Relaxed structures from a DFT study of F at the coincidence interface of Ir(111) with β-Si3N4(0001)

They can include metastable forms and reference structures, such as a clean host or a free molecule. Learned potentials proposed many of the starting structures, and made any amorphous part.

A periodic cell (FIr125N96Si72), relaxed in r2SCAN with the first 67 atoms held:
294
Lattice="13.5935 0 0 -6.7967 11.7723 0 -0.6622 -0.2067 22.9038" pbc="T T T"
Ir -0.175 1.789 1.442
Ir 5.171 1.795 1.435
Ir 10.735 1.868 1.389
Ir 0.954 4.197 1.37
Ir -2.969 6.338 1.383
Ir -3.002 11.196 1.44
Ir -0.253 11.193 1.434
Ir 9.219 4.051 1.47
Ir 7.773 6.46 1.53
Ir -0.32 6.565 1.455
Ir 2.485 6.605 1.521
Ir 5.256 11.116 1.526
Ir -1.621 4.132 1.635
Ir 3.691 4.161 1.587
Ir 6.486 4.155 1.584
Ir -4.312 8.729 1.578
Ir 1.13 8.877 1.57
Ir 3.842 8.855 1.643
Ir -5.702 11.151 1.582
Ir 2.544 11.29 1.57
Ir 2.469 1.737 1.694
Ir 7.839 1.787 1.68
Ir 5.148 6.513 1.658
Ir 6.515 8.815 1.656
Ir -1.596 8.893 1.679
Si 2.797 -0.15 20.997
N 4.523 0.003 20.964
N 11.264 1.145 21
N 2.027 1.412 20.97
N 6.979 1.462 20.963
Si 5.244 1.575 20.997
N 0.154 5.288 21.009
N 8.917 5.367 21.014
N -2.249 8.92 20.965
N 1.953 9.21 21.017
N 6.962 9.413 21.047
Si -1.275 10.36 20.984
Si -1.239 2.528 21.108
Si 9.57 3.732 21.108
N 4.636 4.958 21.062
Si -1.589 5.54 21.111
Si 5.614 6.447 21.135
Si 2.742 7.613 21.112
Si 5.185 9.518 21.121
N -2.284 3.933 21.216
N 4.514 7.858 21.194
N 8.872 -0.081 22.366
Si 10.645 0.282 22.378
Si 7.887 1.444 22.43
Si 1.595 2.211 22.436
N 4.719 2.359 22.413
N 2.426 3.825 22.381
Si 4.23 4.003 22.446
Si 1.222 5.179 22.379
Si 8.481 6.345 22.387
N 6.786 6.453 22.375
N 2.162 6.594 22.355
N -4.546 8.063 22.375
Si -2.733 8.147 22.429
Si -5.604 9.538 22.435
Si 1.342 10.043 22.408
N -0.333 10.408 22.403
N 4.593 10.528 22.363
N -4.419 10.777 22.409
N -0.151 2.511 22.5
N 9.013 2.805 22.5
N -2.12 6.487 22.5
Ir 11.981 1.027 3.638
Ir 1.072 5.694 3.634
Ir 9.274 5.687 3.647
Ir 3.863 0.972 3.744
Ir 6.497 0.97 3.743
Ir 5.146 3.345 3.749
Ir -4.334 10.393 3.746
Ir 1.108 10.444 3.742
Ir -1.624 10.465 3.741
Ir 1.071 0.991 3.799
Ir 9.277 1.034 3.809
Ir -0.261 3.344 3.79
Ir 2.427 3.343 3.831
Ir 7.902 3.368 3.788
Ir 10.621 3.364 3.811
Ir -1.614 5.697 3.785
Ir 3.774 5.711 3.783
Ir 6.527 5.686 3.789
Ir -2.97 8.033 3.807
Ir -0.25 8.049 3.773
Ir 7.905 8.029 3.77
Ir 2.437 8.077 3.772
Ir 5.17 8.064 3.828
Ir 6.55 10.421 3.806
Ir 3.839 10.455 3.766
Ir 7.906 0.226 5.942
Ir -4.361 7.268 5.949
Ir -0.28 0.205 6.016
Ir 2.436 0.212 5.975
Ir 5.167 0.217 5.991
Ir 10.63 0.205 5.987
Ir -1.626 2.546 5.978
Ir 1.079 2.555 6.01
Ir 3.809 2.556 5.981
Ir 6.545 2.567 5.975
Ir 9.264 2.589 6.007
Ir -2.991 4.936 5.985
Ir -0.246 4.917 5.972
Ir 2.451 4.931 5.973
Ir 5.151 4.904 5.972
Ir 7.884 4.938 5.988
Ir -1.609 7.259 5.959
Ir 1.123 7.275 5.977
Ir 3.795 7.284 6.008
Ir 6.524 7.266 6.022
Ir -5.697 9.625 5.982
Ir -2.991 9.625 5.956
Ir -0.262 9.631 5.957
Ir 2.459 9.636 5.977
Ir 5.181 9.631 6.031
Ir -0.247 6.49 8.143
Ir -1.629 8.822 8.125
Ir 1.095 8.838 8.146
Ir -2.984 11.178 8.131
Ir -0.193 11.249 8.143
Ir 2.468 1.752 8.235
Ir 5.187 1.78 8.176
Ir 7.912 1.792 8.188
Ir 10.646 1.795 8.224
Ir -1.609 4.148 8.16
Ir 1.093 4.147 8.201
Ir 3.795 4.135 8.179
Ir 6.536 4.131 8.181
Ir 9.263 4.163 8.222
Ir -3.051 6.537 8.195
Ir 5.143 6.47 8.191
Ir -4.351 8.828 8.231
Ir 3.802 8.827 8.217
Ir 6.517 8.842 8.24
Ir -5.716 11.216 8.226
Ir 2.474 11.201 8.154
Ir -0.275 1.757 8.258
Ir 7.905 6.523 8.251
Ir 5.172 11.169 8.325
Ir 2.425 6.483 8.352
Ir -1.677 5.83 10.247
Ir -1.494 10.414 10.171
Ir 9.287 0.995 10.329
Ir 2.446 3.341 10.336
Ir -0.284 8.032 10.296
Ir -4.34 10.451 10.345
Ir 3.924 0.906 10.402
Ir 6.707 0.979 10.448
Ir -0.237 3.267 10.417
Ir 5.199 3.27 10.39
Ir 7.955 3.355 10.401
Ir 10.677 3.432 10.422
Ir 6.523 5.686 10.354
Ir 5.076 7.971 10.379
Ir 1.157 10.375 10.362
Ir 11.895 0.941 10.487
Ir 1.166 1.051 10.502
Ir 3.809 5.564 10.503
Ir 9.208 5.81 10.506
Ir 7.822 8.101 10.494
Ir 6.575 10.418 10.508
Ir 0.967 5.629 10.557
Ir -2.936 8.202 10.581
Ir 3.781 10.363 10.636
Ir 2.309 7.988 10.679
N 2.159 9.652 11.967
Si 5.138 1.794 12.439
N 4.71 7.933 12.438
N 7.01 9.34 12.357
Si -1.426 10.375 12.439
N 4.318 0.163 12.489
N 11.561 1.104 12.505
N 1.692 1.226 12.499
N 6.785 1.318 12.509
Si -1.18 2.583 12.5
Si 9.391 3.769 12.468
N -2.39 3.884 12.507
N 0.162 5.439 12.511
N 8.976 5.425 12.535
Si -1.561 5.534 12.497
N -2.323 8.889 12.481
Si 5.239 9.541 12.465
Si -4.213 11.536 12.457
Si 6.087 5.496 12.587
Si 3.385 6.869 12.552
N 4.322 5.321 12.676
F 6.565 4.043 13.138
Si 1.547 10.219 13.64
N 9.065 0.051 13.681
N -0.246 10.321 13.748
Si 10.849 0.231 13.791
Si 7.946 1.425 13.774
Si 1.455 2.285 13.825
N 2.177 3.901 13.77
N -4.552 7.886 13.835
Si -5.593 9.289 13.813
N 4.59 2.546 13.903
N 8.986 2.852 13.877
Si 3.88 4.139 13.919
Si 1.171 5.35 13.86
Si 8.404 6.286 13.897
N -2.089 6.414 13.904
N 6.657 6.41 13.938
N 2.3 6.716 13.896
Si -2.807 8.021 13.851
N 4.769 10.397 13.895
N -4.573 10.684 13.915
N -0.244 2.608 13.951
N 2.003 9.311 15.135
N 4.515 -0.004 15.224
N 4.51 7.867 15.249
Si -1.228 10.324 15.24
N 11.312 1.065 15.282
N 1.988 1.434 15.281
N 6.981 1.455 15.26
Si 5.211 1.638 15.273
Si -1.263 2.512 15.336
Si 9.526 3.74 15.303
N -2.305 3.935 15.3
N 4.507 4.99 15.328
N 0.193 5.407 15.315
N 8.847 5.369 15.33
Si -1.577 5.554 15.329
Si 5.569 6.435 15.298
Si 2.742 7.691 15.256
N -2.258 8.883 15.285
N 6.997 9.291 15.274
Si 5.242 9.486 15.299
Si -4.059 11.593 15.293
Si 1.534 10.159 16.634
N 9.041 0.009 16.666
Si 10.806 0.197 16.704
Si 7.989 1.444 16.689
Si 1.519 2.32 16.714
N 4.744 2.504 16.725
N 9.024 2.888 16.745
N 2.247 3.947 16.722
Si 1.205 5.393 16.728
Si 8.319 6.232 16.743
N 2.223 6.853 16.717
N -4.551 7.856 16.732
Si -2.785 8.041 16.721
Si -5.6 9.287 16.716
N -0.232 10.317 16.673
N 4.745 10.349 16.737
N -4.568 10.736 16.727
N -0.252 2.491 16.763
Si 4.017 4.127 16.754
N -2.055 6.423 16.764
N 6.548 6.415 16.755
N 4.517 0.005 18.12
N 2.007 1.447 18.149
N 7.009 1.458 18.138
Si 5.236 1.629 18.147
N -2.265 8.893 18.148
N 2.015 9.296 18.107
Si -1.231 10.342 18.121
Si -4.05 11.594 18.149
N 11.319 1.048 18.152
Si -1.245 2.495 18.198
Si 9.539 3.747 18.189
N -2.287 3.932 18.218
N 4.533 4.98 18.192
N 0.208 5.396 18.168
N 8.797 5.358 18.177
Si -1.562 5.553 18.199
Si 5.561 6.433 18.199
Si 2.748 7.677 18.167
N 4.511 7.862 18.196
N 6.996 9.315 18.165
Si 5.226 9.483 18.185
N 9.05 0.001 19.613
Si 10.815 0.195 19.585
Si 8.012 1.447 19.569
Si 1.52 2.32 19.582
N -0.252 2.483 19.64
N 4.747 2.497 19.584
N 9.039 2.897 19.636
N 2.254 3.945 19.645
Si 4.037 4.12 19.624
Si 1.202 5.38 19.596
Si 8.318 6.231 19.605
N -2.047 6.416 19.641
N 6.559 6.433 19.633
N 2.249 6.81 19.606
N -4.559 7.859 19.639
Si -2.785 8.033 19.578
Si -5.607 9.312 19.605
Si 1.523 10.142 19.564
N -0.236 10.331 19.556
N 4.727 10.347 19.619
N -4.555 10.737 19.583

A periodic cell (FIr125N96Si72), relaxed in r2SCAN with the first 67 atoms held:
294
Lattice="13.5935 0 0 -6.7967 11.7723 0 -0.6622 -0.2067 22.9038" pbc="T T T"
Ir -0.175 1.789 1.442
Ir 5.171 1.795 1.435
Ir 10.735 1.868 1.389
Ir 0.954 4.197 1.37
Ir -2.969 6.338 1.383
Ir -3.002 11.196 1.44
Ir -0.253 11.193 1.434
Ir 9.219 4.051 1.47
Ir 7.773 6.46 1.53
Ir -0.32 6.565 1.455
Ir 2.485 6.605 1.521
Ir 5.256 11.116 1.526
Ir -1.621 4.132 1.635
Ir 3.691 4.161 1.587
Ir 6.486 4.155 1.584
Ir -4.312 8.729 1.578
Ir 1.13 8.877 1.57
Ir 3.842 8.855 1.643
Ir -5.702 11.151 1.582
Ir 2.544 11.29 1.57
Ir 2.469 1.737 1.694
Ir 7.839 1.787 1.68
Ir 5.148 6.513 1.658
Ir 6.515 8.815 1.656
Ir -1.596 8.893 1.679
Si 2.797 -0.15 20.997
N 4.523 0.003 20.964
N 11.264 1.145 21
N 2.027 1.412 20.97
N 6.979 1.462 20.963
Si 5.244 1.575 20.997
N 0.154 5.288 21.009
N 8.917 5.367 21.014
N -2.249 8.92 20.965
N 1.953 9.21 21.017
N 6.962 9.413 21.047
Si -1.275 10.36 20.984
Si -1.239 2.528 21.108
Si 9.57 3.732 21.108
N 4.636 4.958 21.062
Si -1.589 5.54 21.111
Si 5.614 6.447 21.135
Si 2.742 7.613 21.112
Si 5.185 9.518 21.121
N -2.284 3.933 21.216
N 4.514 7.858 21.194
N 8.872 -0.081 22.366
Si 10.645 0.282 22.378
Si 7.887 1.444 22.43
Si 1.595 2.211 22.436
N 4.719 2.359 22.413
N 2.426 3.825 22.381
Si 4.23 4.003 22.446
Si 1.222 5.179 22.379
Si 8.481 6.345 22.387
N 6.786 6.453 22.375
N 2.162 6.594 22.355
N -4.546 8.063 22.375
Si -2.733 8.147 22.429
Si -5.604 9.538 22.435
Si 1.342 10.043 22.408
N -0.333 10.408 22.403
N 4.593 10.528 22.363
N -4.419 10.777 22.409
N -0.151 2.511 22.5
N 9.013 2.805 22.5
N -2.12 6.487 22.5
Ir 11.996 1.028 3.634
Ir 1.085 5.691 3.632
Ir 9.287 5.686 3.644
Ir 3.88 0.967 3.729
Ir 6.51 0.97 3.737
Ir 5.162 3.341 3.74
Ir -4.315 10.39 3.736
Ir 1.123 10.444 3.736
Ir -1.608 10.467 3.73
Ir 1.093 0.991 3.793
Ir 9.295 1.038 3.797
Ir -0.243 3.343 3.778
Ir 2.445 3.335 3.816
Ir 7.92 3.366 3.782
Ir 10.637 3.366 3.808
Ir -1.601 5.697 3.781
Ir 3.789 5.705 3.77
Ir 6.543 5.681 3.782
Ir -2.954 8.031 3.807
Ir -0.239 8.048 3.764
Ir 7.92 8.027 3.762
Ir 2.45 8.078 3.763
Ir 5.183 8.059 3.823
Ir 6.571 10.421 3.793
Ir 3.854 10.455 3.754
Ir 7.931 0.226 5.921
Ir 2.474 4.917 5.949
Ir -4.34 7.264 5.947
Ir 1.144 7.266 5.949
Ir -0.24 9.628 5.937
Ir -0.24 0.207 5.986
Ir 2.469 0.208 5.966
Ir 5.191 0.216 5.976
Ir 10.662 0.207 5.966
Ir -1.596 2.549 5.963
Ir 1.108 2.554 5.992
Ir 3.836 2.55 5.963
Ir 6.571 2.562 5.965
Ir 9.287 2.588 6
Ir -2.968 4.937 5.979
Ir -0.226 4.912 5.962
Ir 5.177 4.896 5.958
Ir 7.908 4.937 5.984
Ir -1.587 7.26 5.952
Ir 3.822 7.268 5.99
Ir 6.554 7.261 5.999
Ir -5.665 9.623 5.967
Ir -2.962 9.621 5.95
Ir 2.485 9.636 5.96
Ir 5.216 9.634 5.997
Ir -0.221 6.485 8.129
Ir -1.59 8.827 8.124
Ir 1.135 8.827 8.128
Ir -2.938 11.174 8.13
Ir -0.186 11.25 8.096
Ir 2.527 11.206 8.129
Ir 2.503 1.748 8.218
Ir -0.237 1.758 8.231
Ir 5.216 1.778 8.166
Ir 7.94 1.786 8.188
Ir 10.679 1.807 8.194
Ir 1.117 4.132 8.189
Ir 3.829 4.112 8.164
Ir 6.571 4.124 8.175
Ir -1.578 4.151 8.152
Ir 9.288 4.158 8.21
Ir 2.467 6.433 8.221
Ir -3.008 6.53 8.191
Ir 5.195 6.452 8.165
Ir 7.942 6.512 8.247
Ir -4.307 8.826 8.214
Ir 3.84 8.83 8.16
Ir 6.558 8.834 8.208
Ir -5.662 11.214 8.211
Ir 5.248 11.193 8.251
Ir -1.423 10.411 10.205
Ir 9.342 1.028 10.306
Ir 2.485 3.325 10.325
Ir -1.644 5.828 10.251
Ir -0.242 8.018 10.27
Ir 5.127 7.966 10.302
Ir -4.28 10.448 10.343
Ir 1.138 10.467 10.281
Ir 3.954 0.91 10.398
Ir -0.214 3.261 10.398
Ir 5.248 3.272 10.397
Ir 7.979 3.362 10.411
Ir 10.706 3.437 10.396
Ir 3.863 5.51 10.427
Ir 6.559 5.676 10.392
Ir 7.909 8.098 10.434
Ir 6.748 0.978 10.459
Ir 11.967 0.973 10.47
Ir 1.202 1.052 10.484
Ir 9.239 5.803 10.506
Ir 2.383 7.734 10.474
Ir 4.066 10.426 10.478
Ir 6.678 10.423 10.47
Ir -2.893 8.216 10.612
Ir 0.95 5.582 10.673
N 2.539 9.537 11.068
Si 5.152 1.855 12.417
Si 9.343 3.757 12.45
N 4.745 7.837 12.442
N 6.971 9.38 12.381
Si 5.226 9.531 12.435
N 4.296 0.227 12.499
N 11.471 1.097 12.497
N 1.676 1.249 12.492
N 6.783 1.348 12.504
Si -1.232 2.568 12.484
N -2.43 3.874 12.496
N 8.98 5.421 12.533
Si -1.616 5.536 12.51
Si 5.76 6.319 12.458
Si 3.194 6.898 12.514
N -2.341 8.929 12.526
Si -1.471 10.432 12.498
Si -4.225 11.562 12.455
N 0.114 5.437 12.557
N 4.225 5.412 12.629
F 1.412 9.04 12.938
N 8.983 -0.029 13.706
Si 10.783 0.191 13.778
Si 7.909 1.408 13.787
Si 1.419 2.308 13.81
N 2.167 3.919 13.773
N -4.604 7.884 13.83
Si -5.623 9.31 13.815
N -0.289 2.602 13.934
N 4.684 2.657 13.882
N 8.921 2.855 13.875
Si 3.878 4.204 13.886
Si 1.134 5.349 13.901
N 6.602 6.341 13.944
Si 8.359 6.263 13.872
N -2.129 6.429 13.921
N 2.239 6.734 13.949
Si -2.852 8.042 13.874
N 4.686 10.345 13.87
N -0.396 10.473 13.9
N -4.601 10.707 13.915
Si 1.332 10.227 13.979
N 4.427 0.07 15.276
N 11.259 1.046 15.266
N 1.94 1.466 15.271
N 6.949 1.463 15.277
Si 5.185 1.686 15.278
Si -1.308 2.502 15.322
Si 9.483 3.744 15.299
N -2.348 3.933 15.294
N 4.456 5.014 15.335
N 0.151 5.399 15.345
N 8.797 5.37 15.322
Si -1.62 5.557 15.341
Si 5.524 6.423 15.329
Si 2.693 7.699 15.315
N 4.471 7.865 15.261
N -2.329 8.912 15.325
N 1.942 9.322 15.345
N 6.958 9.301 15.273
Si 5.2 9.482 15.3
Si -1.35 10.392 15.335
Si -4.126 11.63 15.3
N 8.999 0.021 16.713
Si 10.769 0.196 16.71
Si 7.955 1.459 16.705
Si 1.477 2.333 16.712
N 4.72 2.534 16.733
N 8.995 2.896 16.746
N 2.208 3.955 16.732
Si 8.289 6.236 16.742
N -4.591 7.86 16.74
Si -2.828 8.047 16.745
Si -5.636 9.295 16.717
N -0.294 10.355 16.735
N 4.713 10.352 16.738
N -4.619 10.753 16.727
N -0.293 2.488 16.751
Si 3.974 4.143 16.759
Si 1.169 5.394 16.751
N -2.091 6.428 16.778
N 6.519 6.414 16.763
N 2.196 6.843 16.759
Si 1.478 10.178 16.771
N 4.478 0.02 18.142
N 1.977 1.456 18.142
N 11.297 1.05 18.151
N 6.98 1.474 18.151
Si 5.207 1.642 18.153
Si -1.269 2.497 18.197
Si 9.52 3.752 18.187
N -2.308 3.935 18.218
N 4.504 4.991 18.197
N 0.181 5.397 18.186
N 8.778 5.362 18.174
Si -1.587 5.556 18.208
Si 5.537 6.437 18.21
Si 2.727 7.676 18.197
N 4.489 7.867 18.204
N -2.3 8.9 18.169
N 1.989 9.294 18.182
N 6.972 9.317 18.169
Si 5.204 9.489 18.188
Si -1.276 10.357 18.166
Si -4.086 11.605 18.151
N 9.037 0.009 19.627
Si 10.804 0.199 19.59
Si 8.001 1.456 19.571
Si 1.508 2.321 19.584
N -0.264 2.485 19.634
N 4.732 2.503 19.592
N 9.03 2.901 19.635
N 2.243 3.945 19.647
Si 4.023 4.124 19.63
Si 1.192 5.377 19.603
Si 8.307 6.231 19.607
N -2.063 6.416 19.649
N 6.549 6.433 19.632
N 2.241 6.801 19.621
N -4.574 7.859 19.643
Si -2.804 8.031 19.592
Si -5.619 9.314 19.605
Si 1.509 10.155 19.607
N -0.248 10.343 19.574
N 4.716 10.351 19.622
N -4.572 10.741 19.583

A periodic cell (FIr125N96Si72), relaxed in r2SCAN with the first 67 atoms held:
294
Lattice="13.5935 0 0 -6.7967 11.7723 0 -0.6622 -0.2067 22.9038" pbc="T T T"
Ir -0.175 1.789 1.442
Ir 5.171 1.795 1.435
Ir 10.735 1.868 1.389
Ir 0.954 4.197 1.37
Ir -2.969 6.338 1.383
Ir -3.002 11.196 1.44
Ir -0.253 11.193 1.434
Ir 9.219 4.051 1.47
Ir 7.773 6.46 1.53
Ir -0.32 6.565 1.455
Ir 2.485 6.605 1.521
Ir 5.256 11.116 1.526
Ir -1.621 4.132 1.635
Ir 3.691 4.161 1.587
Ir 6.486 4.155 1.584
Ir -4.312 8.729 1.578
Ir 1.13 8.877 1.57
Ir 3.842 8.855 1.643
Ir -5.702 11.151 1.582
Ir 2.544 11.29 1.57
Ir 2.469 1.737 1.694
Ir 7.839 1.787 1.68
Ir 5.148 6.513 1.658
Ir 6.515 8.815 1.656
Ir -1.596 8.893 1.679
Si 2.797 -0.15 20.997
N 4.523 0.003 20.964
N 11.264 1.145 21
N 2.027 1.412 20.97
N 6.979 1.462 20.963
Si 5.244 1.575 20.997
N 0.154 5.288 21.009
N 8.917 5.367 21.014
N -2.249 8.92 20.965
N 1.953 9.21 21.017
N 6.962 9.413 21.047
Si -1.275 10.36 20.984
Si -1.239 2.528 21.108
Si 9.57 3.732 21.108
N 4.636 4.958 21.062
Si -1.589 5.54 21.111
Si 5.614 6.447 21.135
Si 2.742 7.613 21.112
Si 5.185 9.518 21.121
N -2.284 3.933 21.216
N 4.514 7.858 21.194
N 8.872 -0.081 22.366
Si 10.645 0.282 22.378
Si 7.887 1.444 22.43
Si 1.595 2.211 22.436
N 4.719 2.359 22.413
N 2.426 3.825 22.381
Si 4.23 4.003 22.446
Si 1.222 5.179 22.379
Si 8.481 6.345 22.387
N 6.786 6.453 22.375
N 2.162 6.594 22.355
N -4.546 8.063 22.375
Si -2.733 8.147 22.429
Si -5.604 9.538 22.435
Si 1.342 10.043 22.408
N -0.333 10.408 22.403
N 4.593 10.528 22.363
N -4.419 10.777 22.409
N -0.151 2.511 22.5
N 9.013 2.805 22.5
N -2.12 6.487 22.5
Ir 11.987 1.029 3.637
Ir 1.077 5.693 3.634
Ir 9.279 5.688 3.648
Ir 3.871 0.971 3.741
Ir 6.502 0.972 3.743
Ir 5.153 3.345 3.747
Ir -4.325 10.394 3.743
Ir 1.113 10.446 3.74
Ir -1.619 10.467 3.739
Ir 1.078 0.992 3.802
Ir 9.284 1.038 3.806
Ir -0.255 3.346 3.788
Ir 2.433 3.344 3.83
Ir 7.909 3.369 3.788
Ir 10.626 3.367 3.813
Ir -1.61 5.699 3.787
Ir 3.779 5.71 3.78
Ir 6.534 5.686 3.788
Ir -2.964 8.034 3.81
Ir -0.247 8.049 3.771
Ir 7.912 8.03 3.769
Ir 2.441 8.077 3.769
Ir 5.176 8.063 3.826
Ir 6.56 10.423 3.801
Ir 3.847 10.457 3.762
Ir 7.916 0.228 5.937
Ir -0.265 0.212 6.008
Ir 2.448 0.212 5.979
Ir 5.174 0.22 5.986
Ir 10.643 0.208 5.982
Ir -1.616 2.551 5.977
Ir 1.089 2.56 6.007
Ir 3.82 2.558 5.977
Ir 6.554 2.566 5.972
Ir 9.271 2.589 6.01
Ir -2.984 4.938 5.988
Ir -0.238 4.921 5.971
Ir 2.458 4.932 5.968
Ir 5.161 4.903 5.97
Ir 7.894 4.94 5.989
Ir -4.353 7.267 5.956
Ir -1.6 7.262 5.961
Ir 1.131 7.279 5.972
Ir 3.809 7.283 6.006
Ir 6.538 7.267 6.014
Ir -5.684 9.627 5.979
Ir -2.979 9.625 5.96
Ir -0.255 9.631 5.95
Ir 2.467 9.641 5.966
Ir 5.195 9.634 6.019
Ir -0.236 6.496 8.145
Ir -1.614 8.827 8.135
Ir 1.109 8.844 8.14
Ir -2.962 11.179 8.138
Ir 2.493 11.209 8.139
Ir -0.194 11.255 8.129
Ir 2.479 1.755 8.232
Ir 5.198 1.784 8.176
Ir 7.921 1.793 8.197
Ir 10.658 1.8 8.22
Ir 1.102 4.147 8.199
Ir 3.806 4.135 8.174
Ir 6.549 4.132 8.181
Ir -1.598 4.154 8.162
Ir 9.27 4.163 8.227
Ir -3.036 6.536 8.201
Ir 5.166 6.461 8.181
Ir -4.335 8.83 8.231
Ir 3.808 8.837 8.187
Ir 6.532 8.843 8.225
Ir -5.701 11.219 8.221
Ir -0.263 1.766 8.257
Ir 2.434 6.473 8.31
Ir 7.918 6.522 8.263
Ir 5.198 11.18 8.297
Ir -1.452 10.417 10.196
Ir 9.306 1.003 10.33
Ir 2.462 3.339 10.335
Ir -1.657 5.839 10.255
Ir -0.257 8.039 10.299
Ir 5.102 7.983 10.326
Ir 1.197 10.39 10.347
Ir -4.324 10.456 10.346
Ir 3.932 0.913 10.393
Ir 6.725 0.965 10.449
Ir -0.229 3.275 10.421
Ir 5.22 3.285 10.402
Ir 7.954 3.359 10.421
Ir 10.688 3.433 10.415
Ir 6.542 5.685 10.385
Ir 11.913 0.938 10.485
Ir 1.175 1.057 10.495
Ir 3.823 5.552 10.463
Ir 9.222 5.803 10.515
Ir 7.861 8.112 10.497
Ir 6.595 10.423 10.491
Ir 0.987 5.639 10.579
Ir 2.368 8 10.608
Ir -2.909 8.22 10.605
Ir 3.846 10.36 10.617
N 2.329 9.703 11.836
Si 5.158 1.856 12.416
N 7.018 9.304 12.355
Si 5.253 9.512 12.443
N 4.287 0.237 12.482
N 11.519 1.077 12.501
N 1.664 1.236 12.494
N 6.801 1.374 12.477
Si -1.207 2.554 12.495
Si 9.372 3.732 12.469
N -2.405 3.863 12.503
N 0.157 5.413 12.518
N 8.982 5.393 12.529
Si -1.57 5.521 12.504
Si 5.791 6.298 12.472
Si 3.228 6.891 12.508
N 4.787 7.812 12.461
N -2.359 8.94 12.502
Si -1.478 10.447 12.483
Si -4.23 11.556 12.457
N 4.263 5.39 12.629
F 0.712 8.542 13.113
Si 1.385 9.995 13.613
N 9.009 -0.062 13.659
Si 10.782 0.167 13.769
Si 7.939 1.339 13.779
Si 1.438 2.297 13.817
N 2.191 3.899 13.761
N -4.57 7.858 13.831
Si -5.588 9.281 13.818
N -0.35 10.563 13.806
N -0.265 2.6 13.941
N 4.703 2.647 13.883
N 8.942 2.823 13.877
Si 3.9 4.193 13.888
Si 1.161 5.334 13.878
Si 8.387 6.242 13.88
N -2.099 6.413 13.904
N 2.304 6.677 13.943
Si -2.817 8.029 13.858
N 4.756 10.343 13.872
N -4.589 10.693 13.912
N 6.634 6.316 13.953
N 1.995 9.288 15.186
N 4.457 0.055 15.25
N 11.281 1.034 15.256
N 1.964 1.45 15.272
N 6.97 1.449 15.268
Si 5.212 1.673 15.273
Si -1.29 2.487 15.322
Si 9.503 3.718 15.3
N -2.328 3.92 15.291
N 4.485 4.999 15.336
N 0.176 5.386 15.325
N 8.825 5.351 15.326
Si -1.594 5.543 15.329
Si 5.553 6.407 15.335
Si 2.728 7.678 15.286
N 4.509 7.846 15.258
N -2.28 8.906 15.292
N 6.991 9.278 15.271
Si 5.233 9.467 15.299
Si -1.279 10.394 15.262
Si -4.094 11.614 15.297
Si 1.517 10.155 16.637
N 9.027 0.004 16.674
Si 10.79 0.185 16.696
Si 7.977 1.435 16.692
Si 1.496 2.321 16.711
N 4.739 2.521 16.728
N 9.013 2.879 16.75
N 2.227 3.943 16.726
Si 1.19 5.387 16.737
Si 8.318 6.227 16.742
N 2.219 6.833 16.741
N -4.558 7.852 16.732
Si -2.79 8.046 16.72
Si -5.609 9.283 16.717
N -0.255 10.338 16.683
N 4.739 10.341 16.732
N -4.592 10.741 16.726
N -0.275 2.476 16.752
Si 3.995 4.13 16.756
N -2.067 6.42 16.763
N 6.546 6.402 16.768
N 4.504 0.008 18.128
N 11.309 1.041 18.145
N 1.994 1.448 18.145
N 6.998 1.459 18.143
Si 5.226 1.631 18.147
N 2.001 9.292 18.115
Si -1.24 10.346 18.128
Si -4.061 11.596 18.148
Si -1.257 2.489 18.194
Si 9.533 3.741 18.188
N -2.295 3.928 18.217
N 4.519 4.982 18.195
N 0.196 5.392 18.175
N 8.796 5.356 18.177
Si -1.572 5.551 18.2
Si 5.552 6.43 18.209
Si 2.738 7.676 18.176
N 4.504 7.859 18.201
N -2.273 8.894 18.152
N 6.989 9.309 18.166
Si 5.219 9.48 18.184
N 9.046 0 19.617
Si 10.81 0.194 19.583
Si 8.008 1.447 19.569
Si 1.514 2.319 19.581
N -0.258 2.48 19.636
N 4.741 2.498 19.587
N 9.037 2.896 19.637
N 2.249 3.943 19.647
Si 4.031 4.119 19.626
Si 1.198 5.379 19.598
Si 8.317 6.229 19.604
N -2.052 6.414 19.643
N 6.557 6.43 19.636
N 2.245 6.807 19.613
N -4.563 7.858 19.64
Si -2.789 8.033 19.58
Si -5.61 9.311 19.605
Si 1.518 10.142 19.566
N -0.241 10.333 19.561
N 4.724 10.346 19.619
N -4.561 10.737 19.583
